Relaxed surfaces of Al3Hf11B16 (P-6m2)

Miller indices refer to the conventional cell with roughly a = 3.1 Å, c = 41.6 Å. A slab's termination, or an adsorbate's site, needn't be the most stable one. Unless it was free, the lattice is the bulk crystal's, which may come from another functional.

A (0001) slab with Al2B12Hf9 beyond the crystal's formula (Al5B28Hf20), relaxed in r2SCAN:
53
Lattice="3.143 0 0 -1.5715 2.7219 0 0 0 86.7614" pbc="T T F"
Hf 0 0 7.565
B 1.571 0.907 9.244
B 0 1.815 9.242
Hf 0 0 10.993
B 1.571 0.907 12.743
B 0 1.815 12.731
Hf 0 0 14.419
Al 0 1.815 16.77
Hf 0 0 19.119
B 1.571 0.907 20.797
B 0 1.815 20.807
Hf 0 0 22.55
B 1.571 0.907 24.303
B 0 1.815 24.292
Hf 0 0 25.979
Al 0 1.815 28.331
Hf 0 0 30.683
B 1.571 0.907 32.362
B 0 1.815 32.374
Hf 0 0 34.107
B 1.571 0.907 35.855
B 0 1.815 35.855
Hf 0 0 37.603
B 1.571 0.907 39.348
B 0 1.815 39.336
Hf 0 0 41.026
Al 0 1.815 43.381
Hf 0 0 45.736
B 1.571 0.907 47.413
B 0 1.815 47.425
Hf 0 0 49.159
B 1.571 0.907 50.907
B 0 1.815 50.907
Hf 0 0 52.654
B 1.571 0.907 54.399
B 0 1.815 54.388
Hf 0 0 56.079
Al 0 1.815 58.431
Hf 0 0 60.782
B 1.571 0.907 62.459
B 0 1.815 62.469
Hf 0 0 64.211
B 1.571 0.907 65.964
B 0 1.815 65.954
Hf 0 0 67.642
Al 0 1.815 69.992
Hf 0 0 72.342
B 1.571 0.907 74.018
B 0 1.815 74.031
Hf 0 0 75.768
B 1.571 0.907 77.517
B 0 1.815 77.52
Hf 0 0 79.196

A (0001) slab with AlB8Hf6 beyond the crystal's formula (Al4B24Hf17), relaxed in r2SCAN:
45
Lattice="3.143 0 0 -1.5715 2.7219 0 0 0 75.2055" pbc="T T F"
Hf 0 0 7.568
B 1.571 0.907 9.246
B 0 1.815 9.244
Hf 0 0 10.995
B 1.571 0.907 12.745
B 0 1.815 12.732
Hf 0 0 14.419
Al 0 1.815 16.772
Hf 0 0 19.125
B 1.571 0.907 20.804
B 0 1.815 20.816
Hf 0 0 22.55
B 1.571 0.907 24.298
B 0 1.815 24.298
Hf 0 0 26.046
B 1.571 0.907 27.791
B 0 1.815 27.779
Hf 0 0 29.47
Al 0 1.815 31.822
Hf 0 0 34.174
B 1.571 0.907 35.85
B 0 1.815 35.86
Hf 0 0 37.603
B 0 1.815 39.346
B 1.571 0.907 39.356
Hf 0 0 41.032
Al 0 1.815 43.384
Hf 0 0 45.735
B 1.571 0.907 47.414
B 0 1.815 47.426
Hf 0 0 49.16
B 1.571 0.907 50.908
B 0 1.815 50.908
Hf 0 0 52.656
B 1.571 0.907 54.401
B 0 1.815 54.39
Hf 0 0 56.081
Al 0 1.815 58.433
Hf 0 0 60.786
B 1.571 0.907 62.461
B 0 1.815 62.473
Hf 0 0 64.211
B 1.571 0.907 65.96
B 0 1.815 65.962
Hf 0 0 67.638

A (0001) slab with B4Hf3 beyond the crystal's formula (Al3B20Hf14), relaxed in r2SCAN:
37
Lattice="3.143 0 0 -1.5715 2.7219 0 0 0 63.5148" pbc="T T F"
Hf 0 0 7.5
B 1.571 0.907 9.178
B 0 1.815 9.175
Hf 0 0 10.927
B 1.571 0.907 12.676
B 0 1.815 12.664
Hf 0 0 14.351
Al 0 1.815 16.704
Hf 0 0 19.057
B 1.571 0.907 20.737
B 0 1.815 20.749
Hf 0 0 22.482
B 1.571 0.907 24.23
B 0 1.815 24.23
Hf 0 0 25.979
B 1.571 0.907 27.724
B 0 1.815 27.712
Hf 0 0 29.402
Al 0 1.815 31.757
Hf 0 0 34.113
B 1.571 0.907 35.791
B 0 1.815 35.803
Hf 0 0 37.536
B 1.571 0.907 39.285
B 0 1.815 39.285
Hf 0 0 41.033
B 1.571 0.907 42.778
B 0 1.815 42.766
Hf 0 0 44.458
Al 0 1.815 46.811
Hf 0 0 49.164
B 1.571 0.907 50.838
B 0 1.815 50.851
Hf 0 0 52.588
B 1.571 0.907 54.337
B 0 1.815 54.34
Hf 0 0 56.015

A (0001) slab with Al2B16Hf11 beyond the crystal's formula (Al5B32Hf22), relaxed in r2SCAN:
59
Lattice="3.143 0 0 -1.5715 2.7219 0 0 0 93.6085" pbc="T T F"
Hf 0 0 7.498
B 1.571 0.907 9.172
B 0 1.815 9.171
Hf 0 0 10.912
B 1.571 0.907 12.658
B 0 1.815 12.655
Hf 0 0 14.402
B 1.571 0.907 16.148
B 0 1.815 16.136
Hf 0 0 17.827
Al 0 1.815 20.181
Hf 0 0 22.533
B 1.571 0.907 24.21
B 0 1.815 24.22
Hf 0 0 25.963
B 1.571 0.907 27.716
B 0 1.815 27.706
Hf 0 0 29.393
Al 0 1.815 31.746
Hf 0 0 34.1
B 1.571 0.907 35.78
B 0 1.815 35.792
Hf 0 0 37.525
B 1.571 0.907 39.274
B 0 1.815 39.274
Hf 0 0 41.023
B 1.571 0.907 42.769
B 0 1.815 42.757
Hf 0 0 44.447
Al 0 1.815 46.804
Hf 0 0 49.161
B 1.571 0.907 50.84
B 0 1.815 50.852
Hf 0 0 52.586
B 1.571 0.907 54.335
B 0 1.815 54.335
Hf 0 0 56.083
B 1.571 0.907 57.829
B 0 1.815 57.817
Hf 0 0 59.509
Al 0 1.815 61.862
Hf 0 0 64.216
B 1.571 0.907 65.892
B 0 1.815 65.902
Hf 0 0 67.645
B 1.571 0.907 69.398
B 0 1.815 69.389
Hf 0 0 71.075
Al 0 1.815 73.428
Hf 0 0 75.781
B 1.571 0.907 77.46
B 0 1.815 77.473
Hf 0 0 79.206
B 1.571 0.907 80.951
B 0 1.815 80.953
Hf 0 0 82.697
B 1.571 0.907 84.436
B 0 1.815 84.437
Hf 0 0 86.11

A (0001) slab with AlB12Hf8 beyond the crystal's formula (Al4B28Hf19), relaxed in r2SCAN:
51
Lattice="3.143 0 0 -1.5715 2.7219 0 0 0 82.0552" pbc="T T F"
Hf 0 0 7.493
B 1.571 0.907 9.167
B 0 1.815 9.166
Hf 0 0 10.906
B 1.571 0.907 12.653
B 0 1.815 12.651
Hf 0 0 14.399
B 1.571 0.907 16.145
B 0 1.815 16.132
Hf 0 0 17.823
Al 0 1.815 20.181
Hf 0 0 22.539
B 1.571 0.907 24.218
B 0 1.815 24.229
Hf 0 0 25.963
B 1.571 0.907 27.713
B 0 1.815 27.713
Hf 0 0 29.461
B 1.571 0.907 31.207
B 0 1.815 31.196
Hf 0 0 32.888
Al 0 1.815 35.242
Hf 0 0 37.597
B 1.571 0.907 39.274
B 0 1.815 39.284
Hf 0 0 41.028
B 1.571 0.907 42.781
B 0 1.815 42.771
Hf 0 0 44.458
Al 0 1.815 46.813
Hf 0 0 49.167
B 1.571 0.907 50.848
B 0 1.815 50.86
Hf 0 0 52.594
B 1.571 0.907 54.343
B 0 1.815 54.343
Hf 0 0 56.092
B 1.571 0.907 57.838
B 0 1.815 57.826
Hf 0 0 59.516
Al 0 1.815 61.874
Hf 0 0 64.232
B 1.571 0.907 65.91
B 0 1.815 65.923
Hf 0 0 67.656
B 1.571 0.907 69.402
B 0 1.815 69.404
Hf 0 0 71.149
B 1.571 0.907 72.888
B 0 1.815 72.889
Hf 0 0 74.562

A (0001) slab with Hf beyond the crystal's formula (Al3B16Hf12), relaxed in r2SCAN:
31
Lattice="3.143 0 0 -1.5715 2.7219 0 0 0 56.6584" pbc="T T F"
Hf 0 0 7.542
B 1.571 0.907 9.228
B 0 1.815 9.214
Hf 0 0 10.909
Al 0 1.815 13.272
Hf 0 0 15.632
B 1.571 0.907 17.309
B 0 1.815 17.321
Hf 0 0 19.053
B 1.571 0.907 20.802
B 0 1.815 20.802
Hf 0 0 22.551
B 1.571 0.907 24.296
B 0 1.815 24.284
Hf 0 0 25.973
Al 0 1.815 28.329
Hf 0 0 30.685
B 1.571 0.907 32.363
B 0 1.815 32.375
Hf 0 0 34.107
B 1.571 0.907 35.856
B 0 1.815 35.856
Hf 0 0 37.605
B 1.571 0.907 39.35
B 0 1.815 39.338
Hf 0 0 41.026
Al 0 1.815 43.386
Hf 0 0 45.749
B 1.571 0.907 47.43
B 0 1.815 47.444
Hf 0 0 49.117

A (0001) slab with AlB4Hf4 beyond the crystal's formula (Al4B20Hf15), relaxed in r2SCAN:
39
Lattice="3.143 0 0 -1.5715 2.7219 0 0 0 68.2138" pbc="T T F"
Hf 0 0 7.531
B 1.571 0.907 9.217
B 0 1.815 9.204
Hf 0 0 10.9
Al 0 1.815 13.264
Hf 0 0 15.626
B 1.571 0.907 17.303
B 0 1.815 17.315
Hf 0 0 19.048
B 1.571 0.907 20.798
B 0 1.815 20.798
Hf 0 0 22.547
B 1.571 0.907 24.291
B 0 1.815 24.28
Hf 0 0 25.971
Al 0 1.815 28.324
Hf 0 0 30.678
B 1.571 0.907 32.354
B 0 1.815 32.364
Hf 0 0 34.107
B 0 1.815 35.85
B 1.571 0.907 35.86
Hf 0 0 37.536
Al 0 1.815 39.889
Hf 0 0 42.242
B 1.571 0.907 43.922
B 0 1.815 43.934
Hf 0 0 45.667
B 1.571 0.907 47.416
B 0 1.815 47.416
Hf 0 0 49.165
B 1.571 0.907 50.911
B 0 1.815 50.899
Hf 0 0 52.588
Al 0 1.815 54.949
Hf 0 0 57.314
B 1.571 0.907 58.997
B 0 1.815 59.01
Hf 0 0 60.683

A (0001) slab with Al2B8Hf7 beyond the crystal's formula (Al5B24Hf18), relaxed in r2SCAN:
47
Lattice="3.143 0 0 -1.5715 2.7219 0 0 0 79.7696" pbc="T T F"
Hf 0 0 7.535
B 1.571 0.907 9.222
B 0 1.815 9.209
Hf 0 0 10.906
Al 0 1.815 13.266
Hf 0 0 15.623
B 1.571 0.907 17.298
B 0 1.815 17.308
Hf 0 0 19.051
B 1.571 0.907 20.804
B 0 1.815 20.794
Hf 0 0 22.481
Al 0 1.815 24.832
Hf 0 0 27.184
B 1.571 0.907 28.864
B 0 1.815 28.876
Hf 0 0 30.609
B 1.571 0.907 32.357
B 0 1.815 32.357
Hf 0 0 34.106
B 0 1.815 35.839
B 1.571 0.907 35.851
Hf 0 0 37.529
Al 0 1.815 39.885
Hf 0 0 42.241
B 1.571 0.907 43.919
B 0 1.815 43.931
Hf 0 0 45.664
B 1.571 0.907 47.412
B 0 1.815 47.412
Hf 0 0 49.161
B 1.571 0.907 50.906
B 0 1.815 50.894
Hf 0 0 52.586
Al 0 1.815 54.938
Hf 0 0 57.289
B 1.571 0.907 58.966
B 0 1.815 58.976
Hf 0 0 60.719
B 1.571 0.907 62.472
B 0 1.815 62.462
Hf 0 0 64.147
Al 0 1.815 66.503
Hf 0 0 68.864
B 1.571 0.907 70.548
B 0 1.815 70.561
Hf 0 0 72.234

A (0001) slab with Al3B12Hf8 beyond the crystal's formula (Al6B28Hf19), relaxed in r2SCAN:
53
Lattice="3.143 0 0 -1.5715 2.7219 0 0 0 86.7575" pbc="T T F"
Al 0 1.815 7.558
Hf 0 0 9.86
B 1.571 0.907 11.54
B 0 1.815 11.548
Hf 0 0 13.282
B 1.571 0.907 15.03
B 0 1.815 15.028
Hf 0 0 16.775
B 1.571 0.907 18.522
B 0 1.815 18.509
Hf 0 0 20.199
Al 0 1.815 22.554
Hf 0 0 24.908
B 1.571 0.907 26.585
B 0 1.815 26.597
Hf 0 0 28.33
B 1.571 0.907 30.078
B 0 1.815 30.078
Hf 0 0 31.825
B 1.571 0.907 33.57
B 0 1.815 33.558
Hf 0 0 35.249
Al 0 1.815 37.6
Hf 0 0 39.951
B 1.571 0.907 41.626
B 0 1.815 41.636
Hf 0 0 43.379
B 1.571 0.907 45.131
B 0 1.815 45.121
Hf 0 0 46.807
Al 0 1.815 49.157
Hf 0 0 51.508
B 1.571 0.907 53.187
B 0 1.815 53.199
Hf 0 0 54.932
B 1.571 0.907 56.68
B 0 1.815 56.679
Hf 0 0 58.428
B 1.571 0.907 60.172
B 0 1.815 60.16
Hf 0 0 61.85
Al 0 1.815 64.203
Hf 0 0 66.559
B 1.571 0.907 68.236
B 0 1.815 68.249
Hf 0 0 69.982
B 1.571 0.907 71.728
B 0 1.815 71.729
Hf 0 0 73.476
B 1.571 0.907 75.217
B 0 1.815 75.209
Hf 0 0 76.898
Al 0 1.815 79.2

A (0001) slab with Al beyond the crystal's formula (Al4B16Hf11), relaxed in r2SCAN:
31
Lattice="3.143 0 0 -1.5715 2.7219 0 0 0 56.6584" pbc="T T F"
Al 0 1.815 7.561
Hf 0 0 9.863
B 1.571 0.907 11.543
B 0 1.815 11.551
Hf 0 0 13.285
B 1.571 0.907 15.032
B 0 1.815 15.03
Hf 0 0 16.777
B 1.571 0.907 18.523
B 0 1.815 18.51
Hf 0 0 20.202
Al 0 1.815 22.552
Hf 0 0 24.901
B 1.571 0.907 26.577
B 0 1.815 26.587
Hf 0 0 28.329
B 1.571 0.907 30.081
B 0 1.815 30.071
Hf 0 0 31.757
Al 0 1.815 34.106
Hf 0 0 36.457
B 1.571 0.907 38.135
B 0 1.815 38.148
Hf 0 0 39.882
B 1.571 0.907 41.627
B 0 1.815 41.628
Hf 0 0 43.374
B 1.571 0.907 45.116
B 0 1.815 45.108
Hf 0 0 46.796
Al 0 1.815 49.097

A (0001) slab with Al2B4Hf3 beyond the crystal's formula (Al5B20Hf14), relaxed in r2SCAN:
39
Lattice="3.143 0 0 -1.5715 2.7219 0 0 0 68.2177" pbc="T T F"
Al 0 1.815 7.556
Hf 0 0 9.852
B 1.571 0.907 11.533
B 0 1.815 11.538
Hf 0 0 13.28
B 1.571 0.907 15.035
B 0 1.815 15.023
Hf 0 0 16.71
Al 0 1.815 19.063
Hf 0 0 21.413
B 1.571 0.907 23.092
B 0 1.815 23.104
Hf 0 0 24.837
B 1.571 0.907 26.584
B 0 1.815 26.584
Hf 0 0 28.332
B 1.571 0.907 30.077
B 0 1.815 30.065
Hf 0 0 31.754
Al 0 1.815 34.109
Hf 0 0 36.463
B 1.571 0.907 38.141
B 0 1.815 38.153
Hf 0 0 39.886
B 1.571 0.907 41.633
B 0 1.815 41.634
Hf 0 0 43.381
B 1.571 0.907 45.125
B 0 1.815 45.114
Hf 0 0 46.805
Al 0 1.815 49.155
Hf 0 0 51.507
B 1.571 0.907 53.183
B 0 1.815 53.195
Hf 0 0 54.937
B 1.571 0.907 56.685
B 0 1.815 56.679
Hf 0 0 58.365
Al 0 1.815 60.662
